Relaxed structures from a DFT study of P on Si's site at the C core of the basal 30° Shockley partial in SiC (P63mc)

They can include metastable forms and reference structures, such as a clean host or a free molecule. Learned potentials proposed many of the starting structures, and made any amorphous part.

The defect in the dipole's cell (C448PSi447, charge +1), relaxed in r2SCAN:
896
Lattice="19.1785 -20.1684 -0.681 18.2296 20.1684 0.7312 0 0 12.3107" pbc="T T T"
Si 11.87 0.268 0.042
Si 20.816 -2.198 0.134
C 15.389 -0.33 0.085
C 17.269 -17.956 0.192
Si 20.833 -17.331 0.195
C 20.887 -15.441 0.249
C 20.894 -5.352 0.243
Si 19.104 -4.728 0.23
C 19.048 -2.833 0.159
C 24.43 -2.799 0.185
Si 15.487 -2.218 0.191
Si 26.207 -2.136 0.197
C 15.552 -15.433 0.286
Si 19.112 -14.808 0.26
C 19.14 -12.912 0.291
C 24.501 -12.927 0.314
Si 15.584 -12.288 0.325
Si 20.925 -12.289 0.292
C 15.591 -10.402 0.326
C 20.931 -10.397 0.303
Si 17.369 -9.772 0.303
Si 22.713 -9.762 0.324
C 17.36 -7.878 0.285
C 22.704 -7.86 0.317
Si 15.582 -7.261 0.3
Si 20.917 -7.243 0.284
C 15.558 -5.373 0.272
Si 13.78 -4.758 0.315
Si 24.472 -4.695 0.279
C 13.722 -2.862 0.27
C 13.805 -12.902 0.365
C 10.256 -10.389 0.428
C 26.287 -10.403 0.384
Si 12.036 -9.776 0.377
C 12.032 -7.89 0.357
Si 10.254 -7.288 0.419
Si 26.283 -7.21 0.392
C 10.251 -5.406 0.42
C 26.279 -5.299 0.359
Si 10.237 -2.315 0.35
Si 28.07 -9.767 0.451
C 28.065 -7.855 0.477
Si 8.476 -4.787 0.499
Si 29.894 -4.698 0.544
C 8.486 -2.906 0.538
C 31.672 -5.35 0.597
C 29.939 -2.801 0.604
Si 8.662 0.251 0.588
C 3.224 -2.844 0.663
Si 4.998 -2.22 0.651
Si 31.752 -2.191 0.69
C 5.074 -0.328 0.747
C 31.879 -0.296 0.837
Si 3.322 0.314 0.777
Si 35.419 0.322 0.838
Si 30.141 0.345 0.91
C 3.425 2.203 0.873
Si 7.048 2.789 0.938
C 8.85 2.111 0.987
C 30.201 2.244 1.026
Si 33.738 2.846 0.961
C 7.09 4.684 0.996
Si 5.302 5.339 0.964
Si 7.111 7.862 1.04
Si 28.479 2.972 1.142
Si 10.698 5.299 1.123
Si 32.017 5.375 1.07
C 10.689 7.211 1.124
C 28.49 4.829 1.164
Si 26.709 5.421 1.241
C 26.708 7.299 1.232
Si 12.472 7.854 1.206
Si 28.487 7.904 1.173
C 12.464 9.753 1.216
Si 24.925 10.399 1.228
C 24.929 12.284 1.223
Si 12.471 12.924 1.248
C 24.997 2.253 1.316
C 12.496 4.683 1.258
C 23.181 4.754 1.323
Si 16.078 5.351 1.328
Si 21.404 5.373 1.343
C 16.052 7.246 1.284
C 21.383 7.266 1.31
Si 17.828 7.877 1.304
Si 23.153 7.897 1.285
C 17.817 9.766 1.293
C 23.149 9.778 1.266
Si 14.248 10.391 1.262
Si 19.595 10.399 1.293
C 14.252 12.291 1.282
C 19.603 12.293 1.3
Si 17.826 12.915 1.308
Si 23.156 12.908 1.27
C 17.852 14.805 1.339
C 23.175 14.793 1.3
Si 16.08 15.439 1.339
Si 21.408 15.431 1.336
Si 25.072 0.353 1.437
C 14.339 2.19 1.423
C 19.704 2.216 1.428
Si 12.526 2.789 1.357
Si 17.918 2.838 1.427
Si 23.222 2.865 1.372
C 17.864 4.726 1.359
C 16.132 17.334 1.4
Si 17.921 17.965 1.417
C 23.34 -0.297 1.526
Si 19.805 0.321 1.535
C 18.002 19.86 1.495
C 18.055 -0.321 1.574
Si 14.451 0.302 1.6
C 19.931 -17.959 1.72
Si 18.165 -17.328 1.739
C 16.384 -2.845 1.731
C 21.726 -2.822 1.695
Si 18.146 -2.209 1.685
Si 23.499 -2.181 1.69
C 12.656 -0.351 1.69
C 18.215 -15.438 1.793
Si 16.445 -14.805 1.824
Si 21.791 -14.814 1.797
C 21.818 -12.915 1.828
Si 18.251 -12.289 1.835
C 18.259 -10.4 1.84
Si 20.038 -9.767 1.839
C 14.693 -7.879 1.848
C 20.028 -7.871 1.825
Si 18.247 -7.252 1.817
C 18.222 -5.363 1.781
C 23.579 -5.334 1.82
Si 16.44 -4.739 1.793
Si 21.781 -4.717 1.776
C 27.205 -2.72 1.816
Si 12.827 -2.23 1.81
C 16.47 -12.911 1.855
Si 12.923 -12.275 1.915
Si 23.605 -12.292 1.85
C 12.927 -10.396 1.907
C 23.609 -10.396 1.869
Si 14.702 -9.772 1.868
Si 25.392 -9.759 1.914
C 25.386 -7.847 1.92
Si 12.914 -7.269 1.885
Si 23.596 -7.229 1.861
C 12.893 -5.379 1.869
Si 11.116 -4.762 1.947
Si 27.19 -4.654 1.904
C 11.067 -2.833 1.948
Si 9.364 -9.774 1.976
C 9.363 -7.894 1.963
Si 7.588 -7.277 2.023
Si 28.964 -7.223 2.034
C 7.598 -5.399 2.046
C 28.974 -5.317 2.051
Si 5.836 -4.75 2.106
Si 7.66 -2.257 2.124
Si 29.051 -2.159 2.144
Si 32.58 -4.722 2.16
C 5.877 -2.856 2.164
C 32.632 -2.824 2.228
Si 2.347 -2.208 2.216
C 7.829 -0.368 2.192
Si 34.431 -2.2 2.267
C 2.42 -0.313 2.293
Si 0.665 0.32 2.316
Si 6.022 0.29 2.277
Si 27.634 0.55 2.348
C 34.521 -0.305 2.366
Si 32.761 0.33 2.402
C 6.126 2.175 2.444
Si 4.341 2.822 2.429
C 29.273 -0.292 2.455
C 32.844 2.22 2.496
C 4.394 4.713 2.487
Si 9.782 2.731 2.621
Si 31.091 2.862 2.566
C 9.79 4.645 2.625
C 31.124 4.752 2.615
Si 8 5.312 2.559
C 8.007 7.222 2.584
C 27.619 2.37 2.705
Si 29.369 5.419 2.695
C 29.376 7.298 2.704
Si 9.791 7.851 2.653
C 9.786 9.755 2.679
Si 11.568 10.393 2.746
Si 25.851 2.918 2.825
C 25.827 4.792 2.798
Si 13.396 5.332 2.8
Si 24.054 5.398 2.845
C 13.374 7.231 2.76
C 24.042 7.284 2.821
Si 15.154 7.867 2.811
Si 20.493 7.885 2.846
Si 25.817 7.904 2.777
C 15.143 9.759 2.807
C 20.485 9.772 2.83
C 25.815 9.78 2.759
Si 16.925 10.395 2.829
Si 22.261 10.402 2.81
C 11.568 12.3 2.772
C 16.931 12.292 2.843
C 22.268 12.292 2.811
Si 15.151 12.916 2.831
Si 20.494 12.915 2.839
C 11.607 2.137 2.897
C 22.354 2.231 2.931
C 15.19 4.714 2.868
C 20.526 4.737 2.894
Si 18.745 5.362 2.89
C 18.72 7.256 2.85
C 15.178 14.808 2.862
C 20.517 14.803 2.87
Si 18.748 15.436 2.888
C 18.797 17.33 2.945
C 26.053 -0.246 2.99
Si 22.445 0.336 3.046
C 17.036 2.206 2.976
Si 15.24 2.827 2.951
Si 20.576 2.848 2.953
C 15.399 -0.333 3.13
C 20.696 -0.311 3.093
Si 17.149 0.312 3.088
C 19.044 -2.833 3.239
Si 20.812 -2.198 3.213
C 17.269 -17.956 3.269
Si 20.834 -17.332 3.271
C 20.887 -15.442 3.326
Si 19.112 -14.808 3.337
C 15.56 -5.375 3.347
C 20.893 -5.352 3.322
Si 19.103 -4.728 3.309
C 13.737 -2.866 3.335
C 24.446 -2.786 3.262
Si 15.489 -2.22 3.26
Si 26.235 -2.117 3.281
Si 11.79 0.26 3.295
C 15.552 -15.433 3.363
C 13.806 -12.902 3.442
C 19.14 -12.913 3.368
C 24.499 -12.923 3.391
Si 15.585 -12.288 3.401
Si 20.924 -12.289 3.369
C 15.591 -10.402 3.4
C 20.931 -10.397 3.38
Si 17.369 -9.772 3.38
Si 22.713 -9.762 3.401
C 12.032 -7.891 3.435
C 17.36 -7.878 3.361
C 22.704 -7.862 3.396
Si 15.583 -7.262 3.377
Si 20.917 -7.244 3.362
C 26.281 -5.299 3.435
Si 13.783 -4.758 3.386
Si 24.478 -4.689 3.356
C 10.255 -10.386 3.506
C 26.287 -10.403 3.462
Si 12.036 -9.775 3.453
Si 28.07 -9.767 3.528
Si 10.254 -7.287 3.488
Si 26.284 -7.21 3.469
C 10.248 -5.412 3.495
C 28.066 -7.855 3.554
Si 8.475 -4.791 3.586
Si 29.892 -4.699 3.626
C 8.474 -2.916 3.648
Si 10.225 -2.313 3.606
C 31.671 -5.35 3.675
C 3.221 -2.844 3.738
C 29.935 -2.803 3.694
Si 4.996 -2.22 3.72
Si 31.747 -2.187 3.775
C 5.083 -0.326 3.791
Si 3.326 0.314 3.834
Si 8.592 0.268 3.84
C 31.859 -0.292 3.933
Si 35.422 0.322 3.916
C 3.427 2.202 3.948
Si 30.101 0.353 4.006
Si 7.034 2.806 4.022
Si 33.738 2.847 4.039
Si 5.298 5.346 4.043
C 8.811 2.14 4.085
C 30.204 2.241 4.11
C 7.081 4.696 4.075
Si 32.018 5.375 4.147
Si 7.11 7.862 4.118
C 10.216 -0.504 4.161
Si 28.473 2.928 4.229
C 28.485 4.804 4.245
Si 10.699 5.3 4.196
C 10.69 7.212 4.2
C 12.502 4.689 4.33
Si 26.711 5.415 4.319
C 26.709 7.297 4.31
Si 12.472 7.854 4.283
Si 28.486 7.907 4.251
C 12.464 9.753 4.294
C 23.149 9.778 4.343
Si 14.248 10.391 4.339
Si 24.925 10.4 4.305
C 24.929 12.284 4.3
Si 12.471 12.924 4.326
Si 23.157 12.909 4.346
C 24.997 2.263 4.39
Si 12.539 2.801 4.426
Si 23.223 2.866 4.447
C 17.863 4.725 4.437
C 23.181 4.755 4.399
Si 16.076 5.35 4.406
Si 21.404 5.374 4.42
C 16.051 7.246 4.362
C 21.383 7.266 4.387
Si 17.827 7.877 4.382
Si 23.153 7.897 4.362
C 17.817 9.766 4.37
Si 19.595 10.399 4.37
C 14.252 12.291 4.36
C 19.603 12.293 4.378
Si 17.826 12.915 4.386
C 17.853 14.805 4.418
C 23.175 14.793 4.374
Si 16.08 15.439 4.417
Si 21.408 15.432 4.412
Si 25.112 0.37 4.498
C 14.356 2.192 4.495
C 19.702 2.216 4.507
Si 17.915 2.837 4.506
C 16.134 17.334 4.478
Si 17.923 17.964 4.495
C 23.361 -0.288 4.587
Si 19.796 0.321 4.614
C 18.003 19.859 4.574
C 12.846 -0.365 4.749
C 18.038 -0.32 4.655
Si 14.537 0.301 4.661
C 19.933 -17.96 4.797
Si 18.166 -17.329 4.817
C 16.375 -2.842 4.813
C 21.731 -2.819 4.77
Si 18.14 -2.208 4.765
Si 23.504 -2.173 4.762
C 18.215 -15.439 4.871
Si 16.445 -14.805 4.902
Si 21.787 -14.809 4.876
C 16.47 -12.911 4.933
C 21.816 -12.913 4.906
Si 18.251 -12.289 4.913
Si 23.604 -12.292 4.929
C 18.258 -10.4 4.918
C 23.609 -10.395 4.947
Si 14.707 -9.777 4.945
Si 20.037 -9.767 4.916
C 14.704 -7.892 4.925
C 20.027 -7.871 4.903
Si 18.245 -7.252 4.895
Si 23.597 -7.229 4.937
C 12.926 -5.417 4.947
C 18.219 -5.363 4.859
C 23.581 -5.334 4.894
Si 16.435 -4.737 4.872
Si 21.783 -4.715 4.852
C 27.196 -2.731 4.897
Si 12.872 -2.256 4.884
Si 12.924 -12.275 4.991
C 12.928 -10.394 4.985
Si 25.393 -9.758 4.991
C 9.365 -7.886 5.042
C 25.387 -7.847 4.998
Si 12.931 -7.287 4.962
Si 11.155 -4.837 5.022
Si 27.187 -4.657 4.982
C 11.164 -3.005 5.04
Si 9.365 -9.771 5.054
Si 7.587 -7.279 5.102
Si 28.964 -7.225 5.112
C 7.59 -5.404 5.126
C 28.972 -5.321 5.13
Si 5.826 -4.756 5.184
Si 32.582 -4.723 5.237
C 5.844 -2.869 5.244
Si 7.597 -2.247 5.196
Si 29.021 -2.147 5.223
C 32.637 -2.827 5.303
Si 2.355 -2.208 5.295
Si 34.433 -2.2 5.343
C 7.613 -0.355 5.294
C 2.439 -0.313 5.37
C 34.527 -0.306 5.44
Si 0.673 0.318 5.393
Si 5.925 0.307 5.367
C 29.161 -0.262 5.516
Si 32.773 0.331 5.471
C 6.1 2.19 5.524
Si 4.33 2.834 5.509
C 32.848 2.222 5.573
Si 31.095 2.864 5.641
C 4.387 4.721 5.565
Si 8.001 5.313 5.636
Si 9.798 2.746 5.685
C 9.796 4.654 5.702
C 31.126 4.753 5.692
C 8.007 7.222 5.662
Si 9.792 7.851 5.73
C 27.59 2.374 5.779
Si 29.371 5.421 5.764
C 13.373 7.229 5.84
C 29.377 7.299 5.778
C 9.786 9.755 5.757
C 25.816 9.782 5.836
Si 11.569 10.393 5.823
C 10.242 -0.507 5.903
Si 25.836 2.929 5.9
C 15.189 4.713 5.949
C 25.821 4.799 5.878
Si 13.393 5.328 5.881
Si 24.05 5.401 5.923
C 18.721 7.256 5.928
C 24.041 7.286 5.899
Si 15.153 7.866 5.889
Si 20.493 7.885 5.924
Si 25.817 7.904 5.854
C 15.143 9.759 5.884
C 20.486 9.772 5.908
Si 16.924 10.395 5.907
Si 22.261 10.403 5.887
C 11.568 12.3 5.85
C 16.931 12.291 5.92
C 22.269 12.293 5.889
Si 15.152 12.915 5.908
Si 20.494 12.915 5.917
C 15.179 14.807 5.94
C 20.519 14.803 5.948
C 25.946 -0.284 6.047
C 11.637 2.156 5.956
C 22.358 2.231 6.008
Si 15.237 2.826 6.03
Si 20.578 2.848 6.03
C 20.527 4.737 5.971
Si 18.746 5.362 5.967
Si 18.749 15.437 5.966
C 18.8 17.332 6.024
Si 22.457 0.336 6.114
Si 27.589 0.554 6.142
C 17.034 2.207 6.058
C 15.394 -0.33 6.241
C 20.705 -0.31 6.166
Si 11.869 0.273 6.196
Si 17.147 0.313 6.186
C 17.269 -17.956 6.347
C 19.049 -2.833 6.314
C 24.43 -2.799 6.34
Si 20.817 -2.198 6.289
Si 20.833 -17.331 6.351
C 15.552 -15.433 6.441
C 20.887 -15.441 6.404
Si 19.112 -14.808 6.415
C 19.14 -12.912 6.446
Si 20.924 -12.288 6.447
C 17.36 -7.878 6.441
Si 20.918 -7.243 6.44
C 15.558 -5.373 6.429
C 20.894 -5.352 6.398
Si 19.105 -4.728 6.385
Si 24.472 -4.695 6.434
C 13.728 -2.862 6.44
Si 15.489 -2.217 6.352
Si 26.207 -2.137 6.352
C 13.805 -12.902 6.52
C 24.501 -12.926 6.469
Si 15.584 -12.288 6.481
C 15.591 -10.402 6.481
C 20.931 -10.397 6.458
C 26.287 -10.403 6.54
Si 12.036 -9.776 6.532
Si 17.369 -9.772 6.458
Si 22.713 -9.762 6.479
C 12.032 -7.89 6.513
C 22.704 -7.86 6.473
Si 15.582 -7.261 6.455
Si 26.283 -7.21 6.548
C 26.279 -5.299 6.514
Si 13.781 -4.757 6.468
Si 10.233 -2.301 6.497
C 10.256 -10.389 6.583
Si 28.07 -9.767 6.606
C 28.065 -7.855 6.632
Si 10.253 -7.288 6.575
C 10.248 -5.406 6.583
Si 8.476 -4.786 6.649
Si 29.894 -4.698 6.699
C 8.485 -2.904 6.691
Si 8.663 0.259 6.742
C 31.672 -5.35 6.752
C 3.225 -2.844 6.824
C 29.939 -2.801 6.759
Si 5 -2.221 6.808
Si 31.752 -2.191 6.845
C 5.073 -0.327 6.904
Si 3.321 0.314 6.932
C 31.879 -0.296 6.992
Si 35.419 0.322 6.993
C 3.425 2.203 7.029
Si 30.141 0.345 7.066
C 8.845 2.118 7.143
Si 7.046 2.792 7.091
Si 33.738 2.846 7.117
Si 5.301 5.341 7.119
C 30.201 2.244 7.181
C 7.089 4.686 7.151
Si 32.017 5.375 7.225
Si 7.11 7.862 7.196
Si 28.479 2.972 7.298
C 28.49 4.829 7.319
Si 10.697 5.299 7.277
C 10.689 7.211 7.28
Si 28.487 7.904 7.328
C 12.496 4.682 7.415
Si 26.709 5.42 7.396
C 16.052 7.246 7.439
C 26.708 7.299 7.387
Si 12.472 7.854 7.362
Si 23.153 7.897 7.44
C 12.464 9.753 7.371
C 17.817 9.766 7.448
C 23.149 9.778 7.421
Si 14.248 10.391 7.417
Si 19.595 10.399 7.448
Si 24.925 10.398 7.383
C 14.252 12.291 7.437
C 24.928 12.283 7.379
Si 12.471 12.924 7.404
Si 23.156 12.908 7.426
C 24.997 2.253 7.471
Si 12.525 2.788 7.508
Si 23.222 2.865 7.527
C 17.865 4.727 7.514
C 23.181 4.754 7.478
Si 16.078 5.352 7.483
Si 21.404 5.373 7.498
C 21.383 7.266 7.465
Si 17.828 7.877 7.46
C 19.603 12.293 7.455
Si 17.826 12.915 7.464
C 17.852 14.805 7.495
C 23.175 14.793 7.457
Si 16.08 15.439 7.494
Si 21.408 15.431 7.493
Si 25.072 0.353 7.593
C 14.339 2.19 7.578
C 19.705 2.216 7.584
Si 17.918 2.839 7.582
C 16.132 17.334 7.556
Si 17.921 17.965 7.573
C 18.057 -0.321 7.73
C 23.34 -0.296 7.682
Si 19.807 0.322 7.69
C 18.002 19.86 7.651
Si 18.151 -2.209 7.841
Si 23.5 -2.181 7.845
C 12.665 -0.352 7.843
Si 14.461 0.303 7.752
C 19.93 -17.958 7.875
Si 18.165 -17.328 7.894
C 18.215 -15.438 7.949
C 18.223 -5.364 7.936
Si 16.442 -4.739 7.948
Si 21.781 -4.717 7.931
C 16.391 -2.845 7.888
C 21.727 -2.821 7.85
Si 16.445 -14.805 7.98
Si 21.791 -14.814 7.953
C 16.47 -12.911 8.01
C 21.818 -12.915 7.984
Si 18.251 -12.289 7.99
Si 23.605 -12.293 8.006
C 18.259 -10.4 7.996
C 23.609 -10.396 8.024
Si 14.702 -9.772 8.023
Si 20.038 -9.767 7.994
C 14.692 -7.878 8.003
C 20.029 -7.871 7.98
Si 12.913 -7.269 8.04
Si 18.247 -7.253 7.972
Si 23.596 -7.229 8.017
C 12.889 -5.373 8.026
C 23.58 -5.334 7.975
C 27.205 -2.72 7.971
Si 12.837 -2.223 7.974
Si 12.923 -12.276 8.07
C 12.927 -10.396 8.062
Si 9.363 -9.778 8.13
Si 25.393 -9.759 8.069
C 9.361 -7.899 8.118
C 25.386 -7.848 8.076
Si 11.109 -4.776 8.11
Si 27.19 -4.654 8.059
Si 7.587 -7.28 8.178
Si 28.964 -7.223 8.189
C 7.599 -5.396 8.202
C 28.974 -5.318 8.207
C 11.037 -2.809 8.167
Si 5.835 -4.753 8.262
Si 32.58 -4.722 8.315
C 5.89 -2.857 8.328
Si 7.665 -2.249 8.257
Si 29.051 -2.159 8.299
C 7.826 -0.367 8.347
C 32.632 -2.825 8.383
Si 2.346 -2.207 8.372
Si 34.43 -2.2 8.422
C 2.419 -0.313 8.449
Si 6.016 0.291 8.431
C 34.52 -0.305 8.521
Si 0.664 0.32 8.471
Si 27.634 0.55 8.503
C 29.273 -0.292 8.61
Si 32.761 0.33 8.557
C 6.126 2.174 8.599
Si 4.341 2.822 8.585
C 4.394 4.713 8.643
C 32.844 2.22 8.651
Si 31.091 2.862 8.722
Si 8 5.31 8.714
C 8.007 7.22 8.74
Si 9.78 2.729 8.771
C 9.791 4.643 8.781
C 31.124 4.752 8.77
Si 9.791 7.851 8.808
C 9.786 9.755 8.835
C 27.619 2.37 8.861
Si 29.369 5.418 8.85
C 13.374 7.23 8.916
C 29.376 7.297 8.859
Si 25.816 7.902 8.933
C 25.814 9.779 8.914
Si 11.568 10.393 8.901
C 11.568 12.3 8.928
Si 25.851 2.918 8.98
C 15.19 4.714 9.023
C 20.526 4.737 9.049
C 25.826 4.792 8.954
Si 13.396 5.331 8.955
Si 18.745 5.362 9.046
Si 24.053 5.397 9
C 18.72 7.256 9.006
C 24.042 7.283 8.976
Si 15.154 7.867 8.966
Si 20.493 7.885 9.002
C 15.143 9.759 8.962
C 20.485 9.771 8.985
Si 16.924 10.395 8.984
Si 22.26 10.402 8.965
C 16.931 12.292 8.998
C 22.267 12.291 8.967
Si 15.151 12.916 8.986
Si 20.493 12.914 8.995
C 15.178 14.808 9.018
C 20.516 14.802 9.026
Si 18.747 15.436 9.043
C 26.053 -0.246 9.146
C 11.603 2.128 9.054
C 17.036 2.207 9.131
C 22.355 2.231 9.086
Si 15.241 2.827 9.105
Si 20.576 2.849 9.108
C 18.796 17.33 9.101
C 20.697 -0.311 9.248
Si 17.153 0.313 9.244
Si 22.445 0.336 9.202
C 15.403 -0.333 9.286
C 17.269 -17.956 9.424
Si 20.834 -17.331 9.426
C 19.047 -2.833 9.395
C 24.446 -2.786 9.417
Si 15.499 -2.22 9.414
Si 20.814 -2.198 9.369
Si 26.235 -2.117 9.436
Si 11.812 0.258 9.431
C 15.552 -15.433 9.518
C 20.887 -15.442 9.482
Si 19.112 -14.808 9.492
C 19.14 -12.913 9.524
C 24.5 -12.925 9.547
Si 20.925 -12.289 9.524
C 20.931 -10.398 9.536
Si 17.369 -9.772 9.535
C 17.36 -7.878 9.517
Si 15.583 -7.262 9.532
Si 20.917 -7.244 9.518
C 15.561 -5.374 9.503
C 20.894 -5.353 9.477
Si 13.787 -4.759 9.541
Si 19.104 -4.728 9.464
Si 24.478 -4.689 9.511
C 13.744 -2.865 9.489
C 13.806 -12.902 9.598
Si 15.584 -12.288 9.557
C 15.591 -10.401 9.556
C 26.287 -10.404 9.617
Si 12.037 -9.778 9.608
Si 22.713 -9.763 9.557
C 12.033 -7.892 9.59
C 22.704 -7.862 9.551
Si 10.252 -7.303 9.642
Si 26.284 -7.21 9.624
C 10.246 -5.426 9.649
C 26.281 -5.299 9.59
C 10.256 -10.388 9.661
Si 28.07 -9.767 9.684
C 28.066 -7.855 9.709
Si 8.482 -4.811 9.738
C 31.671 -5.35 9.83
Si 29.892 -4.699 9.781
C 8.533 -2.905 9.797
C 29.935 -2.803 9.849
P 10.222 -2.324 9.769
C 3.223 -2.844 9.893
Si 4.997 -2.218 9.875
Si 31.747 -2.187 9.93
C 5.082 -0.326 9.947
Si 3.324 0.314 9.989
Si 8.579 0.259 9.987
C 31.859 -0.292 10.088
Si 35.421 0.322 10.071
C 3.427 2.202 10.103
Si 30.101 0.353 10.161
C 8.823 2.122 10.239
Si 7.036 2.8 10.177
Si 33.738 2.847 10.194
C 7.085 4.69 10.23
Si 5.299 5.343 10.198
C 10.21 -0.562 10.297
C 30.204 2.241 10.265
Si 32.018 5.375 10.302
Si 7.11 7.861 10.273
Si 28.473 2.928 10.385
C 28.485 4.804 10.4
Si 10.699 5.298 10.352
C 10.69 7.211 10.355
Si 12.472 7.854 10.439
Si 28.486 7.905 10.406
C 12.464 9.753 10.449
C 24.997 2.262 10.545
C 12.502 4.686 10.485
Si 26.711 5.415 10.474
C 16.051 7.245 10.517
C 21.383 7.266 10.542
C 26.708 7.296 10.465
Si 17.827 7.877 10.538
Si 23.153 7.897 10.517
C 17.817 9.766 10.526
C 23.149 9.778 10.499
Si 14.248 10.391 10.495
Si 19.595 10.399 10.526
Si 24.925 10.398 10.46
C 14.252 12.291 10.515
C 19.603 12.293 10.533
C 24.929 12.284 10.455
Si 12.471 12.924 10.481
Si 17.826 12.915 10.542
Si 23.155 12.907 10.501
C 23.174 14.792 10.529
C 14.355 2.192 10.65
Si 12.539 2.799 10.583
Si 23.223 2.866 10.602
C 17.863 4.725 10.592
C 23.181 4.755 10.555
Si 16.076 5.35 10.561
Si 21.404 5.374 10.575
C 17.852 14.805 10.573
Si 16.08 15.439 10.572
Si 21.407 15.431 10.568
C 16.133 17.334 10.633
C 23.361 -0.288 10.742
Si 25.112 0.37 10.653
C 19.702 2.216 10.663
Si 17.915 2.837 10.661
Si 17.921 17.964 10.65
C 18.003 19.86 10.73
C 18.039 -0.32 10.811
Si 14.541 0.302 10.815
Si 19.797 0.321 10.77
C 21.731 -2.819 10.926
Si 18.144 -2.208 10.921
Si 23.505 -2.173 10.917
C 12.843 -0.363 10.896
C 19.933 -17.96 10.953
Si 18.166 -17.329 10.972
C 18.215 -15.439 11.027
Si 21.788 -14.81 11.031
C 18.219 -5.363 11.014
C 23.581 -5.334 11.049
Si 16.437 -4.738 11.027
Si 21.783 -4.715 11.007
C 16.379 -2.842 10.967
Si 12.887 -2.249 11.026
Si 16.445 -14.805 11.057
C 16.47 -12.911 11.088
C 21.817 -12.913 11.062
Si 12.924 -12.275 11.147
Si 18.251 -12.289 11.068
Si 23.605 -12.293 11.084
C 12.928 -10.395 11.14
C 18.258 -10.4 11.073
C 23.609 -10.396 11.102
Si 14.707 -9.777 11.101
Si 20.038 -9.767 11.072
Si 25.393 -9.759 11.147
C 14.703 -7.89 11.081
C 20.027 -7.871 11.058
Si 12.929 -7.289 11.118
Si 18.245 -7.252 11.05
Si 23.597 -7.229 11.093
C 12.922 -5.412 11.1
Si 27.187 -4.657 11.137
C 11.137 -2.997 11.125
C 27.196 -2.731 11.053
Si 9.364 -9.774 11.21
C 9.364 -7.89 11.198
C 25.387 -7.847 11.153
Si 11.149 -4.856 11.168
Si 7.586 -7.281 11.256
Si 28.964 -7.225 11.267
C 7.592 -5.399 11.278
C 28.972 -5.321 11.285
Si 5.825 -4.759 11.337
Si 32.582 -4.723 11.392
C 5.854 -2.871 11.391
Si 2.353 -2.208 11.449
Si 7.6 -2.241 11.371
Si 29.021 -2.147 11.379
C 7.613 -0.357 11.447
C 32.636 -2.827 11.459
Si 34.432 -2.2 11.498
C 2.438 -0.313 11.525
Si 0.672 0.319 11.549
Si 5.922 0.306 11.523
C 34.527 -0.306 11.596
Si 32.773 0.331 11.626
C 29.161 -0.262 11.671
C 6.102 2.187 11.679
C 32.848 2.222 11.729
Si 4.331 2.834 11.665
C 4.388 4.72 11.721
Si 9.803 2.743 11.844
Si 31.095 2.864 11.796
C 31.126 4.753 11.847
Si 8.002 5.311 11.792
C 8.008 7.221 11.818
C 27.59 2.374 11.934
C 9.797 4.65 11.857
Si 29.371 5.421 11.919
C 29.377 7.298 11.934
Si 9.792 7.85 11.886
C 9.786 9.755 11.912
C 10.246 -0.531 12.028
C 25.821 4.799 12.033
Si 13.393 5.328 12.036
C 13.373 7.228 11.994
Si 15.153 7.866 12.044
Si 25.817 7.903 12.01
C 15.143 9.759 12.04
C 25.815 9.781 11.992
Si 11.568 10.393 11.979
Si 22.261 10.402 12.043
C 11.568 12.3 12.005
C 22.268 12.293 12.044
C 11.637 2.151 12.112
Si 25.836 2.929 12.055
C 15.188 4.713 12.104
C 20.527 4.737 12.126
Si 18.746 5.362 12.123
Si 24.05 5.401 12.078
C 18.721 7.256 12.083
C 24.041 7.286 12.054
Si 20.493 7.885 12.079
C 20.485 9.772 12.063
Si 16.924 10.394 12.062
C 16.931 12.291 12.076
Si 15.151 12.915 12.064
Si 20.494 12.915 12.072
C 15.178 14.807 12.095
C 20.518 14.803 12.103
Si 18.748 15.437 12.121
C 25.946 -0.284 12.202
C 17.033 2.206 12.213
C 22.358 2.231 12.163
Si 15.236 2.826 12.187
Si 20.578 2.848 12.185
C 18.799 17.332 12.179
C 20.705 -0.311 12.321
Si 17.145 0.312 12.342
Si 22.456 0.336 12.269
Si 27.589 0.554 12.297
